Relaxed structures from a DFT study of these cases:
- MoCl5 adsorbed on a full inhibitor layer of pivalic acid (bound by tBuCOOH → C5H9O2* + ½ H2; 3.9 per nm²) on bare TiN(100)
- the reaction MoCl5 → MoCl4* + Cl* at a full inhibitor layer of pivalic acid (bound by tBuCOOH → C5H9O2* + ½ H2; 3.9 per nm²) on bare TiN(100)
- the reaction [C5H9O2]* + MoCl5 → Cl* + [C5H9O2]MoCl4* at a full inhibitor layer of pivalic acid (bound by tBuCOOH → C5H9O2* + ½ H2; 3.9 per nm²) on bare TiN(100)
- MoCl5 adsorbed on a full inhibitor layer of pivalic acid (bound by tBuCOOH → C5H9O2* + ½ H2; 3.9 per nm²), less one molecule per cell, on bare TiN(100)
- the reaction MoCl5 → MoCl4* + Cl* at a full inhibitor layer of pivalic acid (bound by tBuCOOH → C5H9O2* + ½ H2; 3.9 per nm²), less one molecule per cell, on bare TiN(100)
- the reaction [C5H9O2]* + MoCl5 → Cl* + [C5H9O2]MoCl4* at a full inhibitor layer of pivalic acid (bound by tBuCOOH → C5H9O2* + ½ H2; 3.9 per nm²), less one molecule per cell, on bare TiN(100)

They can include metastable forms and reference structures, such as a clean host or a free molecule. Learned potentials proposed many of the starting structures, and made any amorphous part.

A slab (C30H54N80O12Ti80), relaxed in r2SCAN+rVV10 with the first 80 atoms held:
256
Lattice="13.3585 0 0 0 13.3585 0 0 0 25" pbc="T T F"
N 0 0 6
N 6.679 0 6
Ti 4.676 0.668 6
Ti 11.355 0.668 6
N 2.672 1.336 6
N 9.351 1.336 6
Ti 0.668 2.004 6
Ti 7.347 2.004 6
N 5.343 2.672 6
N 12.023 2.672 6
Ti 3.34 3.34 6
Ti 10.019 3.34 6
N 1.336 4.008 6
N 8.015 4.008 6
Ti 6.011 4.676 6
Ti 12.691 4.676 6
N 4.008 5.343 6
N 10.687 5.343 6
Ti 2.004 6.011 6
Ti 8.683 6.011 6
N 0 6.679 6
N 6.679 6.679 6
Ti 4.676 7.347 6
Ti 11.355 7.347 6
N 2.672 8.015 6
N 9.351 8.015 6
Ti 0.668 8.683 6
Ti 7.347 8.683 6
N 5.343 9.351 6
N 12.023 9.351 6
Ti 3.34 10.019 6
Ti 10.019 10.019 6
N 1.336 10.687 6
N 8.015 10.687 6
Ti 6.011 11.355 6
Ti 12.691 11.355 6
N 4.008 12.023 6
N 10.687 12.023 6
Ti 2.004 12.691 6
Ti 8.683 12.691 6
Ti 0 0 8.112
Ti 6.679 0 8.112
N 4.676 0.668 8.112
N 11.355 0.668 8.112
Ti 2.672 1.336 8.112
Ti 9.351 1.336 8.112
N 0.668 2.004 8.112
N 7.347 2.004 8.112
Ti 5.343 2.672 8.112
Ti 12.023 2.672 8.112
N 3.34 3.34 8.112
N 10.019 3.34 8.112
Ti 1.336 4.008 8.112
Ti 8.015 4.008 8.112
N 6.011 4.676 8.112
N 12.691 4.676 8.112
Ti 4.008 5.343 8.112
Ti 10.687 5.343 8.112
N 2.004 6.011 8.112
N 8.683 6.011 8.112
Ti 0 6.679 8.112
Ti 6.679 6.679 8.112
N 4.676 7.347 8.112
N 11.355 7.347 8.112
Ti 2.672 8.015 8.112
Ti 9.351 8.015 8.112
N 0.668 8.683 8.112
N 7.347 8.683 8.112
Ti 5.343 9.351 8.112
Ti 12.023 9.351 8.112
N 3.34 10.019 8.112
N 10.019 10.019 8.112
Ti 1.336 10.687 8.112
Ti 8.015 10.687 8.112
N 6.011 11.355 8.112
N 12.691 11.355 8.112
Ti 4.008 12.023 8.112
Ti 10.687 12.023 8.112
N 2.004 12.691 8.112
N 8.683 12.691 8.112
N 0 0 10.23
Ti 4.687 0.679 10.234
Ti 11.336 0.664 10.216
Ti 0.693 2.004 10.217
N 12.022 2.669 10.231
Ti 3.359 3.313 10.216
Ti 10 3.348 10.226
N 1.337 4.009 10.234
Ti 6.029 4.662 10.248
Ti 12.663 4.68 10.218
N 4.014 5.339 10.238
Ti 2.002 6.009 10.222
Ti 8.672 5.996 10.235
N 13.357 6.683 10.238
Ti 11.356 7.349 10.22
Ti 4.702 7.353 10.204
N 2.669 8.013 10.233
N 9.349 8.02 10.244
Ti 0.65 8.709 10.214
Ti 7.337 8.689 10.221
Ti 3.332 10.015 10.227
Ti 10.028 10.045 10.23
Ti 6.021 11.345 10.225
Ti 12.693 11.34 10.216
N 4.011 12.02 10.245
Ti 2.006 12.684 10.231
Ti 8.674 12.695 10.218
N 6.678 0 10.268
N 2.68 1.326 10.252
N 9.344 1.34 10.265
Ti 7.347 2.007 10.257
N 5.353 2.67 10.277
N 8.012 4.004 10.279
N 10.679 5.348 10.253
N 6.684 6.676 10.264
N 5.339 9.354 10.251
N 12.014 9.352 10.25
N 1.337 10.69 10.265
N 8.02 10.687 10.253
N 10.687 12.028 10.258
Ti 0.025 0.003 12.211
Ti 12.038 2.68 12.224
Ti 1.334 4.014 12.217
Ti 4.001 5.341 12.222
Ti 13.352 6.673 12.226
Ti 2.664 8.013 12.212
Ti 9.361 8.03 12.227
Ti 3.984 12.005 12.233
N 4.689 0.634 12.317
N 11.398 0.691 12.264
N 10.039 3.322 12.294
N 3.323 3.366 12.303
N 8.672 6.05 12.317
N 4.643 7.331 12.273
N 0.677 8.654 12.307
N 7.368 8.697 12.309
N 5.981 11.33 12.303
N 12.686 11.383 12.29
N 8.691 12.694 12.256
Ti 2.679 1.339 12.366
Ti 9.345 1.337 12.371
N 0.676 2.009 12.351
N 7.351 1.997 12.402
Ti 5.343 2.658 12.408
Ti 8.025 4.021 12.413
N 6.003 4.679 12.377
N 12.699 4.675 12.374
Ti 10.693 5.346 12.366
N 2.001 6.011 12.384
Ti 6.678 6.696 12.375
N 11.356 7.35 12.352
Ti 5.349 9.349 12.354
Ti 12.021 9.364 12.363
N 3.324 10.008 12.362
N 10.022 10.027 12.367
Ti 1.313 10.673 12.395
Ti 8.018 10.683 12.364
Ti 10.69 12.028 12.361
N 2.002 12.683 12.378
Ti 6.679 13.336 12.392
O 9.708 1.101 14.409
O 2.941 1.491 14.385
H 12.796 2.189 14.443
O 8.41 4.248 14.446
O 10.426 5.23 14.385
O 6.354 6.972 14.426
O 5.347 8.975 14.389
O 12.288 9.486 14.377
O 7.899 10.981 14.368
O 10.766 12.489 14.405
O 6.856 12.966 14.413
O 4.918 2.553 14.471
O 0.953 10.45 14.47
C 10.63 0.324 14.797
H 3.201 6.526 14.866
C 5.569 7.843 14.904
H 0.062 13.276 14.911
C 3.885 2.068 15.009
H 11.228 2.895 14.99
C 9.386 4.825 14.995
C 13.311 9.887 15.004
C 7.423 11.983 14.974
C 12.087 2.289 15.278
H 4.534 5.426 15.303
C 3.898 6.24 15.663
H 3.205 8.915 15.714
C 11.663 0.9 15.776
H 8.15 6.942 15.918
H 1.24 7.798 15.942
C 12.881 13.35 15.864
H 12.86 7.458 16
H 12.63 2.826 16.058
H 9.892 7.221 16.076
C 4.74 7.441 16.125
H 12.595 12.34 16.148
H 2.378 3.918 16.246
H 1.527 2.371 16.319
C 3.679 2.181 16.52
C 9.308 5.171 16.48
H 3.3 5.875 16.501
C 9.037 6.689 16.498
C 0.314 8.008 16.479
C 13.346 9.518 16.49
H 9.658 11.689 16.51
C 7.501 11.965 16.496
H 2.737 0.219 16.575
H 0.23 0.381 16.6
H 8.261 0.634 16.613
H 7.256 4.485 16.599
C 3.81 8.564 16.552
H 11.199 9.177 16.573
H 6.341 10.146 16.595
H 8.751 10.193 16.624
H 5.347 11.604 16.594
C 2.359 2.939 16.732
H 11.464 5.393 16.662
H 1.989 10.345 16.747
H 6.522 0.515 16.756
H 4.89 3.949 16.867
H 4.362 9.42 16.937
C 8.768 11.236 16.944
C 7.456 0.032 17.034
H 4.456 0.201 16.99
H 5.788 2.445 16.971
H 6.287 6.202 17.011
C 6.277 11.168 16.966
C 3.529 0.765 17.091
H 10.13 1.672 17.114
C 8.189 4.382 17.148
C 11.971 9.7 17.134
C 11.01 1.029 17.158
C 4.831 2.913 17.197
H 8.429 3.316 17.167
C 10.639 4.915 17.19
H 11.691 10.754 17.188
H 10.849 3.849 17.272
C 5.633 7.023 17.291
H 3.145 8.207 17.34
C 1.035 10.315 17.264
H 0.705 11.344 17.411
H 10.705 0.056 17.547
H 8.892 7.025 17.529
H 0.424 7.645 17.504
H 6.251 7.857 17.632
H 2.19 3.094 17.801
H 11.725 1.468 17.858
H 8.846 11.268 18.034
H 7.542 0.028 18.123
H 5.009 6.698 18.127
H 6.242 11.15 18.059
H 3.283 0.822 18.155
H 8.045 4.722 18.176
H 10.589 5.326 18.202
H 11.994 9.306 18.153
H 4.686 2.906 18.28
H 1.183 9.869 18.251

A slab (C30Cl5H54MoN80O12Ti80, net moment 2.4 μB), relaxed in r2SCAN+rVV10 with the first 80 atoms held:
262
Lattice="13.3585 0 0 0 13.3585 0 0 0 30" pbc="T T F"
N 0 0 6
N 6.679 0 6
Ti 4.676 0.668 6
Ti 11.355 0.668 6
N 2.672 1.336 6
N 9.351 1.336 6
Ti 0.668 2.004 6
Ti 7.347 2.004 6
N 5.343 2.672 6
N 12.023 2.672 6
Ti 3.34 3.34 6
Ti 10.019 3.34 6
N 1.336 4.008 6
N 8.015 4.008 6
Ti 6.011 4.676 6
Ti 12.691 4.676 6
N 4.008 5.343 6
N 10.687 5.343 6
Ti 2.004 6.011 6
Ti 8.683 6.011 6
N 0 6.679 6
N 6.679 6.679 6
Ti 4.676 7.347 6
Ti 11.355 7.347 6
N 2.672 8.015 6
N 9.351 8.015 6
Ti 0.668 8.683 6
Ti 7.347 8.683 6
N 5.343 9.351 6
N 12.023 9.351 6
Ti 3.34 10.019 6
Ti 10.019 10.019 6
N 1.336 10.687 6
N 8.015 10.687 6
Ti 6.011 11.355 6
Ti 12.691 11.355 6
N 4.008 12.023 6
N 10.687 12.023 6
Ti 2.004 12.691 6
Ti 8.683 12.691 6
Ti 0 0 8.112
Ti 6.679 0 8.112
N 4.676 0.668 8.112
N 11.355 0.668 8.112
Ti 2.672 1.336 8.112
Ti 9.351 1.336 8.112
N 0.668 2.004 8.112
N 7.347 2.004 8.112
Ti 5.343 2.672 8.112
Ti 12.023 2.672 8.112
N 3.34 3.34 8.112
N 10.019 3.34 8.112
Ti 1.336 4.008 8.112
Ti 8.015 4.008 8.112
N 6.011 4.676 8.112
N 12.691 4.676 8.112
Ti 4.008 5.343 8.112
Ti 10.687 5.343 8.112
N 2.004 6.011 8.112
N 8.683 6.011 8.112
Ti 0 6.679 8.112
Ti 6.679 6.679 8.112
N 4.676 7.347 8.112
N 11.355 7.347 8.112
Ti 2.672 8.015 8.112
Ti 9.351 8.015 8.112
N 0.668 8.683 8.112
N 7.347 8.683 8.112
Ti 5.343 9.351 8.112
Ti 12.023 9.351 8.112
N 3.34 10.019 8.112
N 10.019 10.019 8.112
Ti 1.336 10.687 8.112
Ti 8.015 10.687 8.112
N 6.011 11.355 8.112
N 12.691 11.355 8.112
Ti 4.008 12.023 8.112
Ti 10.687 12.023 8.112
N 2.004 12.691 8.112
N 8.683 12.691 8.112
Ti 4.682 0.679 10.226
Ti 11.34 0.653 10.218
Ti 0.689 1.998 10.227
Ti 7.344 2.01 10.248
N 12.021 2.672 10.227
Ti 3.359 3.31 10.217
Ti 9.996 3.351 10.224
N 1.337 4.006 10.234
Ti 6.038 4.664 10.239
Ti 12.671 4.698 10.206
N 4.01 5.339 10.234
Ti 1.976 6.019 10.21
Ti 8.668 6.004 10.234
Ti 11.381 7.345 10.229
Ti 4.705 7.357 10.205
N 2.669 8.013 10.234
N 9.356 8.021 10.247
Ti 0.642 8.685 10.226
Ti 7.334 8.692 10.222
Ti 3.326 10.014 10.23
Ti 10.031 10.045 10.239
Ti 6.025 11.343 10.221
Ti 12.7 11.338 10.233
N 4.01 12.02 10.242
Ti 2.001 12.691 10.235
Ti 8.678 12.694 10.216
N 13.357 13.355 10.232
N 6.679 0.001 10.261
N 2.678 1.327 10.256
N 9.346 1.342 10.261
N 5.352 2.672 10.271
N 8.014 4.008 10.278
N 10.677 5.351 10.256
N 6.683 6.679 10.266
N 13.357 6.681 10.262
N 5.336 9.356 10.251
N 12.016 9.351 10.267
N 1.336 10.683 10.274
N 8.023 10.687 10.255
N 10.69 12.024 10.265
Ti 0.029 0.004 12.234
Ti 12.027 2.677 12.218
Ti 1.334 4.014 12.22
Ti 4.01 5.333 12.205
Ti 2.667 8.003 12.222
Ti 9.357 8.035 12.23
Ti 3.988 12.008 12.23
N 8.691 12.699 12.242
N 4.688 0.633 12.298
N 11.395 0.694 12.26
N 0.677 2.013 12.347
N 10.033 3.328 12.289
N 3.324 3.365 12.305
N 12.681 4.654 12.293
N 2.031 5.999 12.297
N 8.664 6.056 12.306
N 4.644 7.335 12.266
N 11.352 7.351 12.349
N 0.681 8.651 12.295
N 7.368 8.7 12.309
N 5.982 11.336 12.297
N 12.689 11.378 12.306
Ti 2.683 1.343 12.381
Ti 9.333 1.348 12.37
N 7.351 2.003 12.391
Ti 5.345 2.655 12.409
Ti 8.021 4.029 12.424
N 6.002 4.683 12.369
Ti 10.689 5.349 12.375
Ti 0.005 6.653 12.444
Ti 6.665 6.709 12.391
Ti 12.032 9.348 12.409
Ti 5.344 9.36 12.363
N 3.326 10.009 12.361
N 10.024 10.028 12.38
Ti 1.327 10.669 12.421
Ti 8.019 10.692 12.373
Ti 10.686 12.028 12.381
N 2.006 12.68 12.377
Ti 6.681 13.343 12.384
H 12.66 2.524 14.322
O 10.377 5.261 14.348
O 9.673 1.138 14.384
O 2.969 1.473 14.402
O 4.954 2.512 14.416
O 6.293 7.01 14.416
O 5.353 9.042 14.383
O 12.33 9.489 14.414
O 7.871 11.008 14.365
O 10.691 12.512 14.403
O 6.841 12.997 14.367
H 0.242 0.564 14.466
O 8.372 4.274 14.451
O 0.998 10.432 14.453
C 10.628 0.379 14.726
Cl 0.183 6.298 14.74
H 3.466 6.347 14.777
C 5.552 7.909 14.918
C 3.918 2.074 14.997
H 11.069 2.99 15.032
C 9.353 4.864 14.99
H 2.877 8.015 15.026
C 13.329 9.957 15.037
C 7.32 11.98 14.956
C 11.995 2.447 15.197
C 13.051 0.196 15.348
H 12.879 12.488 15.254
C 3.357 7.153 15.509
C 11.761 0.981 15.566
H 1.969 3.605 15.928
H 3.507 4.488 15.873
H 12.556 2.959 15.983
H 8.128 6.983 15.954
H 9.88 7.28 16.038
C 4.705 7.56 16.136
H 0.382 0.368 16.171
H 5.097 11.314 16.229
H 5.487 5.548 16.262
H 2.68 6.789 16.282
C 2.939 3.735 16.415
H 5.326 13.058 16.391
C 3.721 2.408 16.469
C 9.324 5.22 16.47
C 9.045 6.739 16.492
H 4.023 9.581 16.493
H 11.607 11.408 16.537
C 7.171 11.933 16.466
H 7.644 0.698 16.585
H 5.708 3.266 16.6
H 11.498 5.396 16.556
H 7.237 9.763 16.557
C 13.259 9.964 16.567
H 7.264 4.624 16.748
H 12.637 7.878 16.713
H 11.107 9.731 16.668
C 5.67 12.086 16.744
H 1.875 1.331 16.784
H 1.025 8.109 16.832
H 8.791 10.542 16.832
C 5.296 6.397 16.916
H 1.991 10.427 16.897
H 0.969 11.856 16.85
H 9.006 12.979 16.927
C 11.331 0.919 17.043
C 11.863 10.449 16.984
C 7.72 10.623 17.022
H 3.315 0.362 17.118
H 8.431 3.368 17.144
C 10.678 4.968 17.134
C 0.058 8.533 17.098
C 4.451 8.751 17.051
C 7.934 13.119 17.062
C 2.881 1.361 17.193
H 10.409 1.481 17.199
C 5.055 2.618 17.178
C 8.236 4.442 17.193
C 1.012 10.819 17.172
H 5.574 1.67 17.331
H 10.861 3.903 17.268
H 2.76 4.102 17.428
H 6.238 6.685 17.385
H 11.175 13.252 17.378
H 8.945 7.07 17.529
H 5.367 9.09 17.537
H 12.113 1.365 17.66
H 4.605 6.086 17.701
H 3.743 8.458 17.829
H 5.475 12.006 17.816
H 10.672 5.426 18.125
H 11.826 10.54 18.072
H 7.555 10.581 18.101
H 7.734 13.185 18.134
H 2.807 1.628 18.249
H 4.882 3.07 18.157
H 8.203 4.738 18.244
H 13.344 8.566 18.187
H 0.93 10.792 18.261
Cl 0.154 3.575 18.832
Cl 2.217 6.385 19.292
Mo 0.339 5.438 20.143
Cl 11.958 6.895 20.333
Cl 0.722 4.845 22.276

A slab (C30Cl5H54MoN80O12Ti80, net moment 2.4 μB), relaxed in r2SCAN+rVV10 with the first 80 atoms held:
262
Lattice="13.3585 0 0 0 13.3585 0 0 0 30" pbc="T T F"
N 0 0 6
N 6.679 0 6
Ti 4.676 0.668 6
Ti 11.355 0.668 6
N 2.672 1.336 6
N 9.351 1.336 6
Ti 0.668 2.004 6
Ti 7.347 2.004 6
N 5.343 2.672 6
N 12.023 2.672 6
Ti 3.34 3.34 6
Ti 10.019 3.34 6
N 1.336 4.008 6
N 8.015 4.008 6
Ti 6.011 4.676 6
Ti 12.691 4.676 6
N 4.008 5.343 6
N 10.687 5.343 6
Ti 2.004 6.011 6
Ti 8.683 6.011 6
N 0 6.679 6
N 6.679 6.679 6
Ti 4.676 7.347 6
Ti 11.355 7.347 6
N 2.672 8.015 6
N 9.351 8.015 6
Ti 0.668 8.683 6
Ti 7.347 8.683 6
N 5.343 9.351 6
N 12.023 9.351 6
Ti 3.34 10.019 6
Ti 10.019 10.019 6
N 1.336 10.687 6
N 8.015 10.687 6
Ti 6.011 11.355 6
Ti 12.691 11.355 6
N 4.008 12.023 6
N 10.687 12.023 6
Ti 2.004 12.691 6
Ti 8.683 12.691 6
Ti 0 0 8.112
Ti 6.679 0 8.112
N 4.676 0.668 8.112
N 11.355 0.668 8.112
Ti 2.672 1.336 8.112
Ti 9.351 1.336 8.112
N 0.668 2.004 8.112
N 7.347 2.004 8.112
Ti 5.343 2.672 8.112
Ti 12.023 2.672 8.112
N 3.34 3.34 8.112
N 10.019 3.34 8.112
Ti 1.336 4.008 8.112
Ti 8.015 4.008 8.112
N 6.011 4.676 8.112
N 12.691 4.676 8.112
Ti 4.008 5.343 8.112
Ti 10.687 5.343 8.112
N 2.004 6.011 8.112
N 8.683 6.011 8.112
Ti 0 6.679 8.112
Ti 6.679 6.679 8.112
N 4.676 7.347 8.112
N 11.355 7.347 8.112
Ti 2.672 8.015 8.112
Ti 9.351 8.015 8.112
N 0.668 8.683 8.112
N 7.347 8.683 8.112
Ti 5.343 9.351 8.112
Ti 12.023 9.351 8.112
N 3.34 10.019 8.112
N 10.019 10.019 8.112
Ti 1.336 10.687 8.112
Ti 8.015 10.687 8.112
N 6.011 11.355 8.112
N 12.691 11.355 8.112
Ti 4.008 12.023 8.112
Ti 10.687 12.023 8.112
N 2.004 12.691 8.112
N 8.683 12.691 8.112
Ti 4.685 0.68 10.228
Ti 11.338 0.654 10.216
Ti 0.689 2.001 10.225
Ti 7.344 2.008 10.249
N 12.021 2.673 10.228
Ti 3.359 3.312 10.218
Ti 9.997 3.35 10.224
N 1.337 4.007 10.234
Ti 6.035 4.662 10.24
Ti 12.67 4.7 10.208
N 4.01 5.339 10.237
Ti 1.977 6.017 10.21
Ti 8.669 6.003 10.233
Ti 11.381 7.345 10.231
Ti 4.705 7.354 10.204
N 2.669 8.013 10.231
N 9.356 8.021 10.247
Ti 0.64 8.686 10.224
Ti 7.336 8.693 10.222
Ti 3.327 10.017 10.227
Ti 10.031 10.044 10.24
Ti 6.025 11.343 10.222
Ti 12.699 11.338 10.23
N 4.01 12.021 10.241
Ti 2.002 12.691 10.232
Ti 8.677 12.693 10.219
N 13.357 13.357 10.233
N 6.679 0 10.264
N 2.679 1.328 10.253
N 9.345 1.341 10.262
N 5.352 2.671 10.274
N 8.014 4.006 10.276
N 10.677 5.351 10.257
N -0.001 6.681 10.263
N 6.683 6.678 10.264
N 5.336 9.355 10.251
N 12.015 9.351 10.268
N 1.335 10.684 10.272
N 8.023 10.687 10.257
N 10.69 12.024 10.264
Ti 0.028 0.007 12.229
Ti 12.028 2.678 12.219
Ti 1.334 4.015 12.221
Ti 4.008 5.337 12.216
Ti 2.663 8.01 12.211
Ti 9.358 8.036 12.23
Ti 3.987 12.007 12.229
N 8.691 12.695 12.25
N 4.69 0.634 12.301
N 11.396 0.696 12.257
N 0.675 2.013 12.349
N 10.034 3.327 12.289
N 3.324 3.367 12.304
N 12.681 4.657 12.299
N 2.031 6.002 12.292
N 8.665 6.055 12.304
N 4.641 7.332 12.262
N 0.681 8.656 12.295
N 7.368 8.699 12.309
N 5.981 11.332 12.299
N 12.689 11.381 12.301
Ti 2.682 1.343 12.375
Ti 9.335 1.344 12.372
N 7.35 2 12.393
Ti 5.343 2.658 12.414
Ti 8.021 4.022 12.417
N 6.002 4.68 12.367
Ti 10.688 5.35 12.378
Ti 0.006 6.654 12.445
Ti 6.672 6.701 12.386
N 11.353 7.351 12.353
Ti 12.035 9.349 12.412
Ti 5.345 9.355 12.36
N 3.324 10.01 12.357
N 10.025 10.028 12.38
Ti 1.325 10.675 12.421
Ti 8.015 10.689 12.381
Ti 10.69 12.027 12.379
N 2.004 12.682 12.373
Ti 6.677 13.34 12.389
O 9.673 1.118 14.381
O 2.974 1.462 14.366
O 4.938 2.538 14.447
H 12.635 2.55 14.358
O 8.371 4.26 14.426
O 10.366 5.268 14.358
O 6.319 6.977 14.406
O 5.323 8.98 14.369
O 12.332 9.502 14.416
O 7.881 11.007 14.373
O 10.752 12.524 14.402
O 6.832 12.984 14.381
O 0.991 10.463 14.45
H 0.236 0.577 14.566
C 10.646 0.383 14.733
Cl 0.237 6.319 14.74
H 3.185 6.405 14.834
C 5.518 7.841 14.883
C 3.91 2.051 14.998
H 11.019 3.001 15.02
C 9.334 4.864 14.981
C 13.328 9.979 15.037
C 7.379 12.004 14.97
C 11.95 2.481 15.219
H 4.579 5.386 15.317
C 13.051 0.267 15.473
H 12.919 12.55 15.451
C 11.73 1.018 15.611
C 3.897 6.178 15.638
H 3 8.755 15.606
H 8.134 7.022 15.865
H 12.481 3.018 16.008
H 2.394 3.932 16.075
H 9.884 7.266 16.06
C 4.666 7.434 16.078
H 0.36 0.527 16.296
H 1.525 2.412 16.301
C 3.664 8.52 16.442
H 5.201 11.705 16.444
C 3.685 2.203 16.494
C 9.251 5.226 16.457
H 3.3 5.815 16.478
C 9.007 6.752 16.46
H 6.141 10.213 16.538
C 7.372 11.991 16.49
H 2.755 0.232 16.564
H 6.502 0.608 16.626
C 2.378 2.998 16.64
H 7.18 4.585 16.581
H 11.416 5.387 16.627
H 11.106 9.841 16.636
C 13.268 9.975 16.568
H 11.697 11.494 16.615
H 8.253 0.601 16.708
H 12.549 7.923 16.7
H 4.159 9.442 16.743
H 8.574 10.19 16.679
H 9.506 11.682 16.667
H 0.942 8.053 16.787
H 4.885 3.976 16.863
H 2.012 10.45 16.857
C 6.088 11.245 16.884
H 0.962 11.857 16.92
C 7.356 0.062 17.018
H 5.791 2.475 16.973
C 11.895 10.498 17.001
C 8.581 11.227 17.018
C 3.487 0.817 17.123
C 11.209 0.971 17.059
H 10.282 1.542 17.147
H 8.336 3.388 17.135
C 8.116 4.459 17.122
H 6.259 6.321 17.052
C 0.01 8.532 17.078
H 4.424 0.262 17.159
C 4.828 2.938 17.183
C 10.575 4.964 17.177
C 1.036 10.804 17.182
H 10.75 3.897 17.321
C 5.547 7.108 17.285
H 3.054 8.172 17.277
H 11.017 13.31 17.393
H 8.847 7.087 17.488
H 6.1 7.989 17.62
H 11.952 1.415 17.724
H 2.234 3.246 17.691
H 5.978 11.25 17.971
H 7.307 0.059 18.109
H 3.127 0.938 18.148
H 4.915 6.769 18.109
H 11.85 10.53 18.092
H 8.577 11.24 18.11
H 7.985 4.795 18.153
H 10.542 5.428 18.165
H 13.316 8.553 18.169
H 4.664 2.931 18.262
H 0.985 10.723 18.269
Cl 0.502 5.48 18.394
Cl 0.441 2.082 19.832
Mo 0.966 4.253 20.232
Cl 3.213 4.573 20.41
Cl 12.983 4.834 21.961
